Relaxed point defects in MgZnSe2 (Pmn21)

Each is one defect in a periodic cell, named by the atoms that it adds and removes. Nearby atoms may have rearranged, and its site needn't be the most stable one. Unless it was free, the lattice is the bulk crystal's, which may come from another functional.

Li in place of one Mg atom (LiMg11Se24Zn12, charge +1), relaxed in r2SCAN+rVV10:
48
Lattice="0 8.203 -5.7825 0 8.203 5.7825 12.239 0 0" pbc="T T T"
Se 4.102 7.166 -4.489
Se 12.212 7.003 -4.419
Se 8.155 7.131 -4.387
Mg 2.036 7.266 -3.049
Mg 10.211 7.039 -2.914
Mg 6.102 7.154 -2.906
Zn 2.237 11.301 -2.942
Zn 6.224 11.346 -2.8
Zn 9.734 11.232 -2.54
Se 2.046 9.325 -1.559
Se 10.219 9.183 -1.468
Se 6.13 9.29 -1.491
Se 10.218 4.998 -1.369
Se 6.175 5.092 -1.392
Se 2.176 5.338 -1.421
Se 2.003 13.166 -1.352
Se 10.204 13.219 -1.342
Se 6.132 13.268 -1.316
Se 1.757 1.725 -0.877
Zn 0.104 5.109 -0.176
Mg 8.109 1.013 -0.065
Li 11.848 0.719 -0.013
Zn 8.193 5.081 0.013
Zn 4.179 5.199 0.009
Mg 0.055 9.25 0.015
Mg 4.064 9.353 -0.014
Zn 4.078 13.266 0.035
Mg 4.117 1.212 0.114
Mg 8.148 9.215 0.062
Zn 12.216 13.164 0.107
Zn 8.149 13.295 0.084
Se 0.576 2.883 0.917
Se 12.168 7.035 1.347
Se 8.099 7.06 1.403
Se 4.072 7.226 1.422
Se 8.173 3.091 1.471
Se 8.146 11.327 1.515
Se 4.271 3.29 1.551
Se 0.015 11.248 1.599
Se 4.021 11.359 1.586
Mg 1.991 6.726 2.679
Mg 10.131 7.074 2.894
Zn 10.162 11.248 2.932
Zn 6.114 11.353 2.9
Mg 6.097 7.129 2.958
Zn 2.013 11.569 2.993
Se 10.092 9.209 4.199
Se 6.021 9.32 4.254

Li in place of one Mg atom (LiMg23Se48Zn24, charge -1), relaxed in r2SCAN+rVV10:
96
Lattice="0 8.203 -11.565 0 -8.203 -11.565 -12.239 8.203 0" pbc="T T T"
Se -4.071 3.128 -21.598
Mg -10.238 7.129 -20.27
Zn -6.11 3.121 -20.215
Zn -1.991 3.117 -20.236
Se -6.126 1.078 -18.852
Se -2.045 1.073 -18.858
Se -10.194 9.276 -18.86
Se -10.198 5.07 -18.715
Se -6.118 5.06 -18.708
Mg 0 1.069 -17.356
Mg -4.077 1.07 -17.344
Zn -12.237 5.069 -17.318
Zn -8.164 5.073 -17.318
Zn -4.073 5.074 -17.315
Mg -8.163 9.273 -17.345
Se -4.084 -1.083 -15.958
Se 0 -1.082 -15.965
Se -8.156 7.12 -15.959
Se -4.073 7.115 -15.959
Se -0.001 -5.064 -15.818
Se -8.166 3.14 -15.817
Se -4.081 3.132 -15.814
Se 0.001 3.13 -15.823
Mg -6.128 -1.076 -14.444
Mg -2.038 -1.092 -14.443
Zn -10.208 3.073 -14.394
Zn -6.129 3.121 -14.425
Zn -2.035 3.13 -14.421
Mg -10.201 7.11 -14.443
Mg -6.112 7.127 -14.445
Mg -2.031 7.165 -14.423
Zn -10.202 11.331 -14.422
Se -10.245 1.074 -13.055
Se -6.125 1.079 -13.065
Se -2.041 1.076 -13.074
Se -10.198 9.277 -13.074
Se -6.114 9.279 -13.063
Se -2.033 -3.151 -12.923
Se -10.206 5.052 -12.923
Se -6.122 5.06 -12.922
Se -2.033 5.064 -12.927
Se -10.206 13.266 -12.929
Li -0.001 -7.138 -11.57
Mg -8.213 1.072 -11.589
Mg -4.083 1.071 -11.557
Mg 0 1.065 -11.555
Mg -8.157 9.274 -11.556
Mg -4.026 9.276 -11.587
Zn -0.001 -3.185 -11.493
Zn -4.068 -3.139 -11.533
Zn -8.172 5.063 -11.532
Zn -4.07 5.083 -11.538
Zn 0.001 5.118 -11.497
Zn -8.17 13.286 -11.538
Se -8.158 -1.079 -10.183
Se -4.077 -1.086 -10.177
Se -0.001 -1.09 -10.183
Se -8.163 7.117 -10.177
Se -4.081 7.123 -10.182
Se 0 7.154 -10.213
Se 0 -5.123 -10.059
Se -8.167 3.126 -10.033
Se -4.078 3.137 -10.034
Se -0.002 3.129 -10.039
Se -8.162 11.341 -10.034
Mg -6.124 -1.078 -8.67
Mg -2.034 -1.086 -8.662
Zn -10.246 3.118 -8.672
Zn -6.129 3.118 -8.65
Mg -10.206 7.118 -8.663
Mg -6.115 7.125 -8.67
Mg -2.001 7.128 -8.704
Zn -2.035 3.126 -8.64
Zn -10.207 11.329 -8.641
Se -6.113 1.076 -7.286
Se -2.039 1.077 -7.288
Se -10.201 9.28 -7.288
Se -2.039 -3.151 -7.143
Se -10.197 5.053 -7.145
Se -6.121 5.058 -7.145
Se -2.04 5.07 -7.148
Mg -4.074 1.071 -5.766
Mg 0 1.073 -5.764
Zn -12.237 5.079 -5.753
Zn -8.164 5.074 -5.751
Zn -4.076 5.073 -5.752
Mg -8.165 9.275 -5.766
Se 0 -1.087 -4.4
Se -8.166 7.115 -4.395
Se -8.157 3.132 -4.25
Se -4.075 3.139 -4.253
Zn -6.111 3.114 -2.859
Mg -10.208 7.164 -2.859
Zn -2.034 3.074 -2.829
Se -1.995 1.075 -1.489
Se -6.119 5.057 -1.359

Sb in place of one Se atom (Mg12SbSe23Zn12, charge +3), relaxed in r2SCAN+rVV10:
48
Lattice="0 8.203 -5.7825 0 8.203 5.7825 12.239 0 0" pbc="T T T"
Se 0.11 6.982 -4.411
Se 4.043 7.065 -4.413
Se 8.081 7.282 -4.325
Mg 10.233 7.24 -3.05
Zn 2.469 10.644 -2.871
Mg 2.092 6.772 -2.833
Mg 6.053 7.201 -2.834
Zn 6.057 11.311 -2.837
Zn 9.613 11.91 -2.783
Se 10.593 9.656 -1.9
Se 1.408 12.727 -1.889
Se 10.076 5.221 -1.453
Se 6.226 9.335 -1.475
Se 6.027 5.082 -1.419
Se 2.236 8.864 -1.374
Se 6.132 13.284 -1.395
Se 1.946 4.787 -1.195
Se 9.991 13.614 -1.226
Zn 12.095 5.519 -0.286
Mg 0.23 0.835 -0.067
Mg 4.2 0.919 -0.143
Mg 8.309 9.484 -0.085
Mg 8.194 1.169 0.032
Zn 8.038 5.29 -0.049
Mg 0.156 9.335 -0.02
Zn 12.038 13.186 0.021
Zn 4.084 5.014 0.054
Mg 4.272 9.137 0.13
Zn 8.02 13.425 0.194
Zn 4.534 13.207 0.336
Se 8.22 7.319 1.271
Se 4.178 2.962 1.41
Se 7.964 3.32 1.416
Se 12.125 7.21 1.365
Se 4.108 6.965 1.455
Se 12.206 11.317 1.535
Se 8.183 11.418 1.548
Se 4.047 11.252 1.561
Sb 12.107 3.157 2.202
Mg 1.971 6.911 2.769
Mg 6.209 7.145 2.845
Mg 10.12 7.417 2.948
Zn 1.981 11.184 2.918
Zn 6.131 11.308 2.924
Zn 10.199 11.413 2.943
Se 2.147 9.073 4.148
Se 6.253 9.267 4.214
Se 10.334 9.496 4.453

Sb in place of one Se atom (Mg12SbSe23Zn12, charge +2, atomic moments summing to 0.6 μB), relaxed in r2SCAN+rVV10:
48
Lattice="0 8.203 -5.7825 0 8.203 5.7825 12.239 0 0" pbc="T T T"
Se 0.035 7.055 -4.403
Se 4.046 7.073 -4.418
Se 8.093 7.177 -4.359
Zn 2.409 10.779 -3.006
Mg 2.044 6.918 -2.869
Mg 10.176 7.195 -2.945
Mg 6.077 7.16 -2.842
Zn 6.163 11.263 -2.832
Zn 9.862 11.545 -2.715
Se 1.485 12.906 -1.923
Se 10.228 9.405 -1.618
Se 2.116 9.038 -1.451
Se 6.147 9.283 -1.46
Se 6.1 5.062 -1.387
Se 10.151 5.152 -1.389
Se 6.121 13.24 -1.392
Se 2.004 4.94 -1.251
Se 10.011 13.463 -1.291
Mg 4.211 0.967 -0.108
Zn 12.149 5.474 -0.11
Mg 0.005 9.439 -0.089
Mg 0.215 0.98 0.042
Mg 8.226 1.101 0.039
Zn 4.117 5.049 0.032
Zn 8.119 5.181 0.013
Mg 8.218 9.321 -0.005
Zn 12.05 13.261 -0.007
Mg 4.148 9.183 0.074
Zn 8.057 13.328 0.14
Zn 4.521 13.198 0.336
Se 4.266 3.02 1.416
Se 4.08 7.025 1.429
Se 8.182 7.187 1.375
Se 12.142 7.359 1.36
Se 8.103 3.216 1.475
Se 12.235 11.392 1.53
Se 4.062 11.254 1.59
Se 8.181 11.354 1.554
Sb 0.056 3.563 1.894
Mg 1.964 7.074 2.788
Mg 6.151 7.114 2.877
Zn 1.991 11.276 2.944
Zn 10.21 11.382 2.94
Mg 10.152 7.325 2.963
Zn 6.161 11.293 2.951
Se 2.132 9.188 4.222
Se 6.256 9.243 4.239
Se 10.346 9.44 4.427

Sb in place of one Se atom (Mg12SbSe23Zn12, charge +1), relaxed in r2SCAN+rVV10:
48
Lattice="0 8.203 -5.7825 0 8.203 5.7825 12.239 0 0" pbc="T T T"
Se 4.007 7.097 -4.357
Se 8.152 7.141 -4.415
Se 0 7.182 -4.367
Zn 1.988 11.771 -3.175
Mg 6.099 7.103 -2.921
Mg 10.176 7.162 -2.89
Zn 10.11 11.464 -2.892
Mg 1.979 6.967 -2.804
Zn 6.093 11.346 -2.804
Se 5.89 9.254 -1.552
Se 9.938 9.382 -1.635
Se 10.259 13.436 -1.47
Se 2.114 4.864 -1.408
Se 6.134 5.04 -1.415
Se 10.151 5.092 -1.392
Se 2.073 13.193 -1.276
Se 6.159 13.268 -1.321
Se 1.622 8.667 -0.822
Zn 0.003 4.969 -0.141
Mg 7.936 9.309 -0.069
Mg 4.13 1.034 0.028
Mg 0.055 1.067 -0.022
Mg 8.183 1.108 0.029
Zn 4.132 5.01 -0.014
Zn 8.129 5.097 0.001
Zn 8.229 13.33 -0.003
Zn 12.205 13.387 0.024
Mg 3.994 9.117 0.134
Mg 11.666 9.619 0.104
Zn 4.153 13.249 0.09
Sb 0.435 7.164 1.12
Se 8.235 7.174 1.298
Se 4.327 6.974 1.438
Se 4.074 3.099 1.549
Se 12.169 3.119 1.512
Se 8.085 3.193 1.523
Se 4.149 11.261 1.49
Se 8.198 11.351 1.458
Se 12.233 11.51 1.594
Mg 10.246 7.354 2.781
Zn 2.131 11.215 2.835
Zn 6.183 11.301 2.889
Zn 10.165 11.381 2.927
Mg 6.324 7.115 2.951
Mg 2.4 7.09 3.067
Se 2.111 9.266 4.298
Se 6.163 9.284 4.281
Se 10.229 9.361 4.295

Sb in place of one Se atom (Mg24SbSe47Zn24, charge -1), relaxed in r2SCAN+rVV10:
96
Lattice="0 8.203 -11.565 0 -8.203 -11.565 -12.239 8.203 0" pbc="T T T"
Se -4.138 3.128 -21.603
Mg -10.208 7.14 -20.251
Zn -6.154 3.117 -20.236
Zn -2.055 3.104 -20.211
Se -2.089 1.039 -18.817
Se -10.15 9.243 -18.816
Se -10.204 5.058 -18.729
Se -6.142 5.052 -18.732
Mg -0.001 1.069 -17.386
Zn 0.001 -3.127 -17.329
Mg -4.118 1.058 -17.342
Zn -8.168 5.071 -17.334
Zn -4.107 5.075 -17.328
Mg -8.122 9.262 -17.341
Se -4.109 -1.092 -15.976
Se -0.001 -1.078 -15.988
Se -8.131 7.111 -15.978
Se -4.119 7.113 -15.979
Se 0 -5.071 -15.84
Se -8.154 3.128 -15.846
Se -4.102 3.131 -15.831
Se -0.002 3.127 -15.842
Mg -2.054 -1.075 -14.495
Zn -2.048 3.108 -14.459
Mg -10.185 7.131 -14.497
Mg -2.06 7.084 -14.511
Zn -10.195 11.317 -14.461
Mg -6.116 -1.084 -14.434
Zn -10.194 3.13 -14.443
Zn -6.128 3.115 -14.432
Mg -6.124 7.118 -14.434
Se -10.151 1.034 -13.171
Se -6.118 1.076 -13.069
Se -2.044 1.072 -13.104
Se -10.196 9.279 -13.106
Se -6.122 9.278 -13.07
Se -2.079 -3.117 -12.991
Se -2.039 5.042 -12.957
Se -10.16 5.09 -12.99
Se -10.206 13.248 -12.956
Se -6.109 5.049 -12.929
Mg 0 -7.275 -11.71
Zn 0 -3.119 -11.582
Mg -8.182 1.084 -11.568
Mg -4.07 1.059 -11.57
Mg 0.001 1.08 -11.591
Zn -0.004 5.032 -11.552
Mg -8.171 9.263 -11.571
Mg -4.06 9.286 -11.568
Zn -4.071 -3.152 -11.544
Zn -8.168 5.055 -11.544
Zn -4.069 5.067 -11.544
Zn -8.173 13.27 -11.547
Se -8.164 -1.086 -10.203
Se -4.076 -1.095 -10.195
Se 0 -1.034 -10.219
Se -0.001 7.049 -10.208
Se -8.163 7.11 -10.195
Se -4.075 7.117 -10.201
Sb -12.236 3.062 -10.097
Se -4.044 3.125 -10.051
Se -8.197 11.33 -10.053
Se -8.101 3.13 -10.04
Se 0 3.109 -10.05
Mg -6.121 -1.086 -8.69
Mg -2.021 -1.115 -8.692
Zn -6.087 3.114 -8.671
Mg -10.219 7.091 -8.692
Mg -6.119 7.116 -8.69
Mg -2.031 7.138 -8.684
Zn -10.181 3.105 -8.643
Zn -2.025 3.105 -8.648
Zn -10.215 11.313 -8.647
Se -6.097 1.07 -7.313
Se -2.035 1.055 -7.306
Se -10.205 9.261 -7.306
Se -6.143 9.274 -7.315
Se -6.097 5.051 -7.168
Se -2.035 5.055 -7.164
Se -2.082 -3.139 -7.122
Se -10.158 5.066 -7.121
Zn -0.001 -3.141 -5.799
Mg -4.071 1.06 -5.793
Mg 0 1.063 -5.788
Zn -8.133 5.076 -5.763
Zn -4.072 5.072 -5.769
Mg -8.169 9.263 -5.793
Se 0 -1.103 -4.429
Se -8.122 7.113 -4.415
Se -8.139 3.133 -4.266
Se -4.085 3.128 -4.281
Zn -6.112 3.115 -2.867
Zn -2.045 3.123 -2.877
Mg -10.18 7.086 -2.945
Se -2.089 1.03 -1.604
Se -6.13 5.048 -1.364

Sb in place of one Se atom (Mg24SbSe47Zn24, atomic moments summing to 0.5 μB), relaxed in r2SCAN+rVV10:
96
Lattice="0 8.203 -11.565 0 -8.203 -11.565 -12.239 8.203 0" pbc="T T T"
Se -4.149 3.125 -21.614
Zn -6.176 3.11 -20.234
Zn -2.145 3.08 -20.171
Mg -10.18 7.104 -20.246
Se -2.091 1.029 -18.819
Se -10.142 9.205 -18.808
Se -10.202 5.026 -18.743
Se -6.131 5.046 -18.735
Mg -0.002 1.068 -17.382
Zn -12.235 5.068 -17.356
Zn -8.165 5.057 -17.354
Mg -4.136 1.063 -17.342
Zn -4.105 5.075 -17.321
Mg -8.094 9.252 -17.333
Se -4.113 -1.105 -16.005
Se -12.237 7.111 -16.009
Se -8.121 7.091 -15.989
Se -4.091 7.117 -15.976
Se -12.235 3.122 -15.863
Se -8.144 3.108 -15.87
Se -4.089 3.133 -15.827
Se 0.001 3.113 -15.835
Mg -6.123 -1.104 -14.464
Mg -2.058 -1.052 -14.533
Zn -10.182 3.135 -14.493
Mg -10.182 7.142 -14.526
Mg -2.047 7.108 -14.488
Zn -6.123 3.107 -14.441
Zn -2.039 3.113 -14.443
Mg -6.114 7.105 -14.441
Zn -10.202 11.303 -14.44
Se -10.136 1.073 -13.15
Se -6.104 1.055 -13.101
Se -2.029 1.067 -13.106
Se -10.199 9.262 -13.099
Se -6.119 9.271 -13.087
Se -2.1 -3.113 -13.031
Se -10.145 5.081 -13.026
Se -10.205 13.256 -12.954
Se -6.11 5.034 -12.937
Se -2.029 5.059 -12.949
Zn -0.009 -3.12 -11.758
Mg -12.213 0.906 -11.758
Mg -4.063 1.048 -11.59
Mg -8.132 1.056 -11.576
Zn -4.069 5.05 -11.553
Mg -12.236 9.245 -11.581
Mg -8.164 9.255 -11.583
Mg -4.087 9.269 -11.563
Zn -12.233 13.266 -11.552
Zn -8.168 13.257 -11.556
Zn -4.088 -3.149 -11.55
Zn -8.157 5.054 -11.549
Se -8.156 -1.103 -10.21
Se -4.072 -1.103 -10.207
Se -0.001 -1.133 -10.236
Se -8.163 7.098 -10.206
Se -4.077 7.101 -10.209
Se -12.235 15.32 -10.189
Se -8.085 3.112 -10.06
Se -4.039 3.11 -10.068
Se -0.001 3.115 -10.073
Se -8.2 11.32 -10.064
Sb -0.001 -4.979 -9.992
Mg -6.113 -1.1 -8.698
Mg -2.028 -1.131 -8.703
Zn -6.063 3.097 -8.673
Zn -2.019 3.092 -8.665
Mg -10.21 7.058 -8.706
Mg -6.121 7.103 -8.696
Mg -2.052 7.124 -8.681
Zn -10.224 11.284 -8.665
Zn -10.079 3.019 -8.618
Se -2.02 1.037 -7.333
Se -6.088 1.055 -7.325
Se -10.217 9.229 -7.337
Se -6.146 9.264 -7.329
Se -6.109 5.035 -7.179
Se -2.029 5.038 -7.183
Se -2.065 -3.152 -7.125
Se -10.179 5.017 -7.147
Mg -4.054 1.048 -5.816
Zn -12.235 5.047 -5.767
Zn -8.138 5.046 -5.766
Zn -4.068 5.06 -5.801
Mg -8.181 9.246 -5.822
Mg -12.237 9.252 -5.807
Se 0.001 -1.1 -4.424
Se -8.147 7.099 -4.436
Se -8.15 3.118 -4.26
Se -4.087 3.117 -4.305
Zn -6.108 3.108 -2.879
Zn -2.049 3.14 -2.927
Mg -10.182 7.092 -2.938
Se -2.072 1.09 -1.562
Se -6.129 5.039 -1.379

Bi in place of one Se atom (BiMg12Se23Zn12, charge +3), loosely relaxed in r2SCAN+rVV10:
48
Lattice="0 8.203 -5.7825 0 8.203 5.7825 12.239 0 0" pbc="T T T"
Se 0.003 6.841 -4.357
Se 4.147 7.201 -4.382
Se 8.104 7.189 -4.379
Bi 0.015 10.587 -3.423
Mg 2.104 6.972 -2.99
Mg 10.145 6.954 -2.986
Zn 6.119 11.424 -2.894
Mg 6.124 7.168 -2.832
Zn 2.658 11.602 -2.515
Zn 9.55 11.563 -2.51
Se 1.927 9.309 -1.736
Se 10.335 9.302 -1.741
Se 6.136 9.383 -1.566
Se 2.088 4.992 -1.368
Se 10.164 4.977 -1.36
Se 6.122 5.07 -1.398
Se 6.126 13.35 -1.417
Se 2.09 13.435 -1.231
Se 10.157 13.403 -1.246
Zn 0.006 5.483 -0.367
Mg 12.235 0.646 -0.084
Mg 4.099 1.068 -0.046
Mg 8.136 1.052 -0.047
Zn 4.137 5.162 0.003
Zn 8.107 5.155 -0.003
Mg 4.164 9.387 -0.002
Mg 8.099 9.377 0.011
Zn 0.002 13.086 0.034
Mg 0.013 9.191 0.055
Zn 4.192 13.382 0.094
Zn 8.061 13.373 0.092
Se 4.066 7.21 1.28
Se 8.185 7.197 1.283
Se 8.114 3.171 1.44
Se 0.008 7.044 1.407
Se 4.116 3.182 1.453
Se 0.001 11.212 1.521
Se 4.075 11.4 1.511
Se 8.172 11.396 1.517
Mg 6.124 7.205 2.81
Mg 2.107 7.18 2.864
Mg 10.146 7.155 2.862
Zn 2.04 11.272 2.877
Zn 6.121 11.33 2.895
Zn 10.205 11.255 2.885
Se 6.117 9.31 4.226
Se 2.032 9.286 4.284
Se 10.201 9.263 4.279

Bi in place of one Se atom (BiMg12Se23Zn12, charge +2, atomic moments summing to 0.7 μB), relaxed in r2SCAN+rVV10:
48
Lattice="0 8.203 -5.7825 0 8.203 5.7825 12.239 0 0" pbc="T T T"
Se 0.034 7.027 -4.399
Se 4.046 7.073 -4.428
Se 8.075 7.199 -4.351
Mg 10.167 7.205 -2.96
Zn 2.405 10.798 -2.972
Mg 2.052 6.914 -2.878
Mg 6.06 7.169 -2.833
Zn 6.134 11.264 -2.836
Zn 9.766 11.551 -2.637
Se 1.512 12.906 -1.906
Se 10.226 9.404 -1.608
Se 6.146 9.29 -1.453
Se 6.097 5.064 -1.388
Se 10.134 5.163 -1.4
Se 2.119 9.028 -1.448
Se 6.128 13.239 -1.392
Se 2.014 4.935 -1.263
Se 10.017 13.48 -1.264
Zn 12.158 5.56 -0.196
Mg 4.214 0.967 -0.111
Mg 0.014 9.443 -0.086
Mg 0.26 0.931 0.031
Mg 8.233 1.11 0.036
Zn 4.12 5.044 0.038
Zn 8.108 5.193 0.017
Mg 8.217 9.318 0.004
Zn 12.085 13.235 -0.019
Mg 4.148 9.184 0.082
Zn 8.053 13.348 0.16
Zn 4.498 13.2 0.305
Se 4.244 3.015 1.415
Se 4.094 7.021 1.426
Se 8.187 7.188 1.387
Se 12.151 7.365 1.361
Se 8.082 3.223 1.478
Se 12.233 11.382 1.538
Se 4.064 11.263 1.583
Se 8.18 11.359 1.555
Bi 12.209 3.54 1.817
Mg 1.978 7.041 2.782
Mg 6.154 7.116 2.886
Zn 1.992 11.263 2.939
Zn 6.158 11.293 2.948
Zn 10.209 11.38 2.942
Mg 10.162 7.33 2.969
Se 2.156 9.169 4.196
Se 6.262 9.248 4.24
Se 10.368 9.448 4.443

Bi in place of one Se atom (BiMg12Se23Zn12, charge +1), relaxed in r2SCAN+rVV10:
48
Lattice="0 8.203 -5.7825 0 8.203 5.7825 12.239 0 0" pbc="T T T"
Se 4.02 7.139 -4.373
Se 8.16 7.085 -4.426
Se 12.225 7.114 -4.351
Zn 2.072 11.464 -2.956
Mg 10.164 7.043 -2.881
Mg 6.109 7.154 -2.932
Zn 10.076 11.247 -2.88
Zn 6.118 11.342 -2.868
Mg 2 7.212 -2.809
Se 10.064 9.219 -1.567
Se 6.105 9.293 -1.552
Se 2.136 9.452 -1.621
Se 10.002 4.915 -1.456
Se 5.986 5.11 -1.396
Se 10.208 13.146 -1.33
Se 2.057 13.267 -1.304
Se 6.134 13.253 -1.333
Se 1.767 5.54 -0.826
Mg 12.21 9.607 -0.362
Mg 8.269 1.013 -0.04
Mg 12.2 1.005 -0.01
Zn 7.994 5.03 -0.023
Mg 8.091 9.229 0.013
Mg 4.105 9.341 -0.014
Zn 0.012 13.342 0.043
Mg 4.166 1.138 0.102
Zn 4.068 5.267 0.138
Zn 8.156 13.235 0.052
Zn 4.095 13.315 0.053
Zn 11.722 4.87 0.187
Bi 0.485 7.226 1.073
Se 8.24 7.048 1.329
Se 8.112 3.1 1.463
Se 4.103 3.261 1.505
Se 4.335 7.273 1.47
Se 8.09 11.282 1.528
Se 12.183 11.365 1.512
Se 12.164 3.003 1.589
Se 4.085 11.378 1.565
Zn 2 10.918 2.622
Mg 10.271 6.825 2.773
Zn 10.122 11.154 2.876
Mg 6.332 7.135 2.985
Zn 6.11 11.313 2.993
Mg 2.422 7.159 3.122
Se 10.282 9.061 4.116
Se 6.17 9.29 4.333
Se 2.091 9.351 4.398

Bi in place of one Se atom (BiMg24Se47Zn24, charge -1), relaxed in r2SCAN+rVV10:
96
Lattice="0 8.203 -11.565 0 -8.203 -11.565 -12.239 8.203 0" pbc="T T T"
Se -4.153 3.122 -21.608
Mg -10.207 7.139 -20.257
Zn -6.168 3.108 -20.249
Zn -2.098 3.099 -20.178
Se -2.097 1.023 -18.805
Se -10.143 9.23 -18.806
Se -6.143 5.044 -18.743
Se -10.204 5.056 -18.734
Mg 0 1.063 -17.388
Mg -4.129 1.048 -17.339
Zn -12.237 5.073 -17.334
Zn -8.167 5.068 -17.343
Zn -4.117 5.069 -17.329
Mg -8.111 9.255 -17.34
Se -4.114 -1.102 -15.98
Se 0 -1.084 -15.991
Se -8.124 7.104 -15.983
Se -4.128 7.108 -15.986
Se -8.151 3.127 -15.853
Se -12.237 3.129 -15.845
Se -4.105 3.125 -15.834
Se 0 3.123 -15.85
Mg -2.058 -1.078 -14.506
Zn -10.191 3.129 -14.452
Zn -2.047 3.102 -14.469
Mg -10.18 7.13 -14.507
Mg -2.066 7.067 -14.529
Zn -10.191 11.31 -14.474
Mg -6.114 -1.087 -14.43
Zn -6.128 3.112 -14.432
Mg -6.124 7.115 -14.432
Se -10.138 1.026 -13.191
Se -6.117 1.074 -13.068
Se -2.044 1.068 -13.113
Se -10.195 9.276 -13.115
Se -6.12 9.276 -13.072
Se -2.088 -3.119 -13.004
Se -2.037 5.034 -12.965
Se -10.151 5.091 -13.001
Se -10.204 13.241 -12.967
Se -6.107 5.045 -12.93
Mg -0.001 -7.342 -11.766
Zn 0 -3.088 -11.606
Mg -8.184 1.083 -11.569
Mg -4.067 1.053 -11.573
Mg 0.001 1.08 -11.601
Zn 0 5.016 -11.562
Zn -4.066 5.059 -11.551
Mg -8.172 9.259 -11.577
Mg -4.054 9.28 -11.573
Zn -8.175 13.268 -11.552
Zn -4.073 -3.158 -11.547
Zn -8.166 5.052 -11.545
Se -8.164 -1.089 -10.208
Se -4.075 -1.102 -10.199
Se 0.001 -1.025 -10.22
Se 0 7.029 -10.214
Se -8.162 7.108 -10.199
Se -4.073 7.11 -10.208
Bi -0.003 -5.182 -10.116
Se -4.034 3.119 -10.057
Se 0.001 3.102 -10.054
Se -8.209 11.326 -10.061
Se -8.088 3.128 -10.043
Mg -6.12 -1.091 -8.696
Mg -2.021 -1.119 -8.696
Zn -6.075 3.108 -8.678
Mg -10.216 7.088 -8.696
Mg -6.117 7.113 -8.696
Mg -2.032 7.135 -8.691
Zn -10.147 3.101 -8.617
Zn -2.021 3.099 -8.649
Zn -10.218 11.309 -8.648
Se -2.034 1.049 -7.308
Se -6.094 1.065 -7.32
Se -10.204 9.256 -7.308
Se -6.145 9.27 -7.322
Se -6.095 5.046 -7.176
Se -2.033 5.051 -7.169
Se -2.087 -3.135 -7.114
Se -10.152 5.07 -7.116
Mg -4.071 1.054 -5.797
Mg 0.001 1.059 -5.792
Zn -12.237 5.058 -5.802
Zn -8.125 5.077 -5.763
Zn -4.071 5.065 -5.779
Mg -8.167 9.261 -5.798
Se -12.237 7.096 -4.433
Se -8.111 7.113 -4.419
Se -8.132 3.13 -4.272
Se -4.087 3.123 -4.288
Mg -10.172 7.075 -2.959
Zn -6.109 3.112 -2.868
Zn -2.046 3.119 -2.888
Se -2.1 1.017 -1.628
Se -6.132 5.044 -1.365

Bi in place of one Se atom (BiMg24Se47Zn24, atomic moments summing to 0.7 μB), relaxed in r2SCAN+rVV10:
96
Lattice="0 8.203 -11.565 0 -8.203 -11.565 -12.239 8.203 0" pbc="T T T"
Se -4.216 3.142 -21.631
Zn -6.203 3.129 -20.214
Zn -2.219 3.195 -20.23
Mg -10.19 7.141 -20.244
Se -2.061 1.105 -18.881
Se -10.185 9.314 -18.891
Se -10.202 5.07 -18.722
Se -6.144 5.069 -18.728
Mg -4.088 1.074 -17.357
Mg -0.002 1.095 -17.388
Mg -8.154 9.282 -17.364
Zn -12.237 5.086 -17.33
Zn -8.169 5.08 -17.328
Zn -4.119 5.085 -17.322
Se -4.079 -1.076 -15.974
Se -12.237 7.14 -15.992
Se -8.157 7.128 -15.985
Se -4.123 7.127 -15.989
Se -12.237 3.148 -15.829
Se -4.092 3.138 -15.837
Se 0.001 3.14 -15.842
Se -8.155 3.152 -15.821
Mg -2.036 -1.085 -14.476
Zn -2.046 3.111 -14.46
Mg -10.196 7.128 -14.483
Mg -6.134 7.14 -14.453
Mg -2.068 7.071 -14.524
Zn -10.191 11.326 -14.459
Mg -6.106 -1.065 -14.448
Zn -10.202 3.117 -14.44
Zn -6.115 3.124 -14.43
Se -10.147 1.026 -13.168
Se -6.11 1.087 -13.074
Se -2.04 1.069 -13.105
Se -10.197 9.28 -13.107
Se -6.127 9.29 -13.077
Se -2.032 5.044 -12.955
Se -10.206 13.254 -12.953
Se -2.05 -3.154 -12.923
Se -10.173 5.062 -12.933
Se -6.097 5.071 -12.943
Mg -12.236 0.77 -11.757
Mg -8.165 1.073 -11.576
Mg -4.066 1.08 -11.575
Zn -0.001 5.005 -11.55
Zn -12.224 5.288 -11.58
Mg -12.238 9.313 -11.605
Mg -8.171 9.283 -11.577
Mg -4.074 9.277 -11.575
Zn -4.107 -3.116 -11.539
Zn -8.122 5.09 -11.54
Zn -4.06 5.084 -11.546
Zn -8.176 13.281 -11.547
Se -8.16 -1.079 -10.2
Se -4.077 -1.072 -10.195
Se 0 7.002 -10.174
Se -8.158 7.132 -10.195
Se -4.077 7.126 -10.197
Se -12.237 7.225 -10.155
Bi -0.004 -5.21 -10.092
Se -8.019 3.143 -10.069
Se -4.024 3.141 -10.059
Se -8.212 11.342 -10.058
Se 0 3.103 -10.037
Mg -6.12 -1.071 -8.686
Mg -2.056 -1.065 -8.662
Zn -10.014 3.202 -8.672
Mg -10.179 7.143 -8.663
Mg -6.116 7.132 -8.684
Mg -2.046 7.14 -8.675
Zn -6.031 3.129 -8.649
Zn -2.022 3.125 -8.64
Zn -10.217 11.329 -8.644
Se -6.108 1.083 -7.307
Se -2.041 1.089 -7.282
Se -10.196 9.295 -7.283
Se -6.13 9.284 -7.305
Se -6.092 5.069 -7.161
Se -2.036 5.069 -7.152
Se -2.083 -3.111 -7.127
Se -10.157 5.094 -7.13
Zn -0.001 -3.136 -5.792
Mg -4.083 1.087 -5.779
Mg 0.001 1.074 -5.776
Zn -8.12 5.09 -5.758
Zn -4.069 5.085 -5.757
Mg -8.155 9.291 -5.779
Se 0.001 -1.098 -4.429
Se -8.114 7.129 -4.424
Se -8.147 3.142 -4.274
Se -4.08 3.151 -4.255
Mg -10.169 7.075 -2.958
Zn -6.123 3.125 -2.867
Zn -2.032 3.106 -2.873
Se -2.089 1.019 -1.599
Se -6.137 5.069 -1.376
